Relaxed crystal structures

KGaH2 (Cmcm), relaxed in r2SCAN:
{"group": "Cmcm", "cell": {"a": 5.388, "b": 11.806, "c": 4.523}, "sites": [["K", "4c", 0, 0.1478, 0.25], ["Ga", "4c", 0, 0.4511, 0.25], ["H", "8g", 0.2293, 0.3599, 0.25]]}

Cs2KSb (F-43m), relaxed in r2SCAN:
{"group": "F-43m", "cell": {"a": 8.953}, "sites": [["Sb", "4a", 0, 0, 0], ["Cs", "4b", 0.5, 0.5, 0.5], ["K", "4c", 0.25, 0.25, 0.25], ["Cs", "4d", 0.75, 0.75, 0.75]]}

KInS2 (I-42d), relaxed in r2SCAN:
{"group": "I-42d", "cell": {"a": 7.214, "c": 8.879}, "sites": [["K", "4a", 0, 0, 0], ["In", "4b", 0, 0, 0.5], ["S", "8d", 0.3235, 0.25, 0.125]]}

CsInS2 (I-42d), relaxed in r2SCAN:
{"group": "I-42d", "cell": {"a": 7.624, "c": 8.95}, "sites": [["Cs", "4a", 0, 0, 0], ["In", "4b", 0, 0, 0.5], ["S", "8d", 0.3529, 0.25, 0.125]]}

KInI2 (P4/mmm), relaxed in r2SCAN:
{"group": "P4/mmm", "cell": {"a": 4.258, "c": 8.495}, "sites": [["K", "1a", 0, 0, 0], ["In", "1b", 0, 0, 0.5], ["I", "2h", 0.5, 0.5, 0.251]]}

KAsH2 (P21/m), relaxed in r2SCAN:
{"group": "P2_1/m", "cell": {"a": 5.477, "b": 4.5, "c": 7.066, "beta": 99.74}, "sites": [["K", "2e", 0.2711, 0.25, 0.2507], ["As", "2e", 0.2109, 0.25, 0.725], ["H", "4f", 0.2858, 0.008, 0.875]]}

KAsH2 (Cm), relaxed in r2SCAN:
{"group": "Cm", "cell": {"a": 8.232, "b": 4.486, "c": 5.506, "beta": 122}, "sites": [["K", "2a", 0, 0, 0], ["As", "2a", 0.4865, 0, 0.4983], ["H", "4b", 0.6345, 0.2425, 0.5657]]}

KAsH2 (C2), relaxed in PBEsol:
{"group": "C2", "cell": {"a": 7.392, "b": 4.518, "c": 5.323, "beta": 115.35}, "sites": [["K", "2a", 0, 0, 0], ["As", "2b", 0, 0.4894, 0.5], ["H", "4c", 0.1571, 0.7316, 0.5353]]}

KAsH2 (C2), relaxed in r2SCAN:
{"group": "C2", "cell": {"a": 7.739, "b": 4.593, "c": 5.373, "beta": 117.24}, "sites": [["K", "2a", 0, 0, 0], ["As", "2b", 0, 0.4895, 0.5], ["H", "4c", 0.1498, 0.724, 0.5363]]}
